Relaxed structures: Fm-3m ErAs(100) on Im-3m W(110)

5 cells of ErAs(100) on 12 of W(110), with [031] along [1-10]; the film is strained by +4.4% and −1.5% in the plane and −0.2% along its normal. The learned potential PET-MAD placed the film on the substrate, for up to three pairs of terminations. DFT then relaxed up to 6 Å on each side of the interface, with the rest of the substrate held and the rest of the film rigid, and the same atoms of each slab alone.

The interface (25 As, 25 Er and 72 W atoms), relaxed in r2SCAN+rVV10:
122
Lattice="-7.295 5.1584 0 -5.4713 -7.7376 0 0 0 38.4" pbc="T T F"
W -7.294 -6.445 6.578
W -4.559 -6.445 6.578
W -10.942 -3.866 6.578
W -8.206 -3.866 6.578
W -5.47 -3.866 6.578
W -2.735 -3.866 6.578
W -9.118 -1.287 6.578
W -6.382 -1.287 6.578
W -3.647 -1.287 6.578
W -0.911 -1.287 6.578
W -7.294 1.292 6.578
W -4.559 1.292 6.578
W -5.47 -7.736 8.729
W -9.118 -5.157 8.729
W -6.382 -5.157 8.729
W -3.646 -5.157 8.729
W -10.03 -2.578 8.729
W -7.294 -2.578 8.729
W -4.558 -2.578 8.729
W -1.823 -2.578 8.729
W -8.206 0.001 8.729
W -5.47 0.001 8.729
W -2.734 0.001 8.729
W -6.382 2.58 8.729
W -4.559 -6.448 10.957
W -8.207 -3.869 10.957
W -5.471 -3.869 10.957
W -2.736 -3.869 10.957
W -9.119 -1.29 10.957
W -6.383 -1.29 10.957
W -3.648 -1.29 10.957
W -0.912 -1.29 10.957
W -7.295 1.29 10.957
W -4.559 1.29 10.957
W -1.824 1.29 10.957
W -5.471 3.869 10.957
W -6.378 -5.152 13.187
W -10.037 -2.58 13.197
W -7.296 -2.576 13.202
W -4.564 -2.585 13.188
W -10.94 -0.002 13.202
W -8.199 0.001 13.197
W -5.473 0.003 13.194
W -2.735 0.001 13.184
W -9.115 2.577 13.197
W -6.383 2.578 13.188
W -3.65 2.582 13.195
W -7.294 5.155 13.19
W -7.291 -6.428 15.381
W -8.202 -3.855 15.425
W -5.474 -3.867 15.438
W -11.856 -1.3 15.437
W -9.116 -1.295 15.418
W -6.38 -1.28 15.447
W -3.65 -1.308 15.383
W -10.033 1.274 15.423
W -4.584 1.311 15.425
W -8.181 3.846 15.423
W -5.48 3.849 15.447
W -7.286 1.306 15.453
W -2.732 -0.003 17.402
W -6.461 -5.141 17.624
W -9.987 -2.604 17.582
W -4.464 -2.597 17.609
W -8.258 0.009 17.578
W -1.823 -2.572 17.682
W -7.242 -2.489 17.694
W -10.988 -0.087 17.656
W -5.439 -0.004 17.676
W -0.019 0.009 17.653
W -3.645 2.572 17.666
W -6.388 2.574 17.808
As -9.16 -1.293 19.721
As -5.378 -1.828 19.899
As -5.671 -5.964 19.951
As -4.591 2.165 20.087
As -8.267 2.932 20.134
Er -3.348 -3.916 20.25
Er -2.742 -0.005 20.158
Er -7.702 -3.866 20.25
Er -11.385 -3.134 20.323
Er -6.937 0.511 20.322
Er -5.849 -5.931 22.998
As -3.495 -4.133 23.032
As -7.535 -3.645 23.03
Er -5.178 -1.848 23.009
As -2.784 -0.024 22.973
Er -4.426 2.277 23.017
Er -8.428 2.834 23.021
As -11.516 -3.083 23.068
Er -9.164 -1.312 23.076
As -6.804 0.459 23.065
As -5.879 -5.954 25.863
Er -3.508 -4.149 25.863
Er -7.52 -3.633 25.863
Er -11.532 -3.117 25.863
As -5.149 -1.827 25.863
As -9.162 -1.312 25.863
Er -2.778 -0.022 25.863
Er -6.791 0.494 25.863
As -4.42 2.299 25.863
As -8.432 2.815 25.863
As -3.513 -4.147 28.743
As -7.526 -3.631 28.743
As -11.538 -3.115 28.743
As -2.784 -0.02 28.743
As -6.796 0.496 28.743
Er -5.88 -5.952 28.776
Er -5.15 -1.825 28.776
Er -9.163 -1.309 28.776
Er -4.421 2.302 28.776
Er -8.433 2.818 28.776
Er -3.513 -4.145 31.566
Er -7.525 -3.629 31.566
Er -11.537 -3.113 31.566
Er -2.783 -0.018 31.566
Er -6.795 0.497 31.566
As -5.881 -5.951 31.71
As -5.152 -1.824 31.71
As -9.164 -1.308 31.71
As -4.422 2.302 31.71
As -8.434 2.818 31.71

The strained slab of Fm-3m ErAs(100) alone (25 As and 25 Er atoms), relaxed in r2SCAN+rVV10:
50
Lattice="-7.295 5.1584 0 -5.4713 -7.7376 0 0 0 25.6" pbc="T T F"
As -5.87 -5.961 7.036
As -5.14 -1.834 7.036
As -9.152 -1.318 7.036
As -4.41 2.293 7.036
As -8.423 2.809 7.036
Er -3.499 -4.155 7.199
Er -7.511 -3.64 7.199
Er -11.523 -3.123 7.199
Er -2.769 -0.029 7.199
Er -6.782 0.487 7.199
Er -5.87 -5.961 9.933
Er -5.14 -1.834 9.933
Er -9.152 -1.318 9.933
Er -4.41 2.293 9.932
Er -8.423 2.809 9.932
As -3.499 -4.155 9.965
As -7.511 -3.639 9.965
As -11.523 -3.124 9.965
As -2.769 -0.029 9.965
As -6.782 0.487 9.965
As -5.869 -5.961 12.8
Er -3.498 -4.155 12.8
Er -7.51 -3.639 12.8
Er -11.523 -3.124 12.8
As -5.139 -1.834 12.8
As -9.152 -1.318 12.8
Er -2.769 -0.029 12.8
Er -6.781 0.487 12.8
As -4.41 2.293 12.8
As -8.422 2.808 12.8
Er -5.87 -5.958 15.714
As -3.504 -4.154 15.68
As -7.516 -3.638 15.68
As -11.528 -3.122 15.68
Er -5.141 -1.831 15.714
Er -9.153 -1.315 15.714
As -2.774 -0.027 15.68
As -6.786 0.489 15.68
Er -4.411 2.295 15.714
Er -8.423 2.811 15.714
Er -3.503 -4.152 18.503
Er -7.515 -3.636 18.503
Er -11.527 -3.12 18.503
Er -2.773 -0.025 18.503
Er -6.786 0.491 18.503
As -5.871 -5.958 18.648
As -5.142 -1.831 18.648
As -9.154 -1.315 18.648
As -4.412 2.296 18.648
As -8.425 2.812 18.648
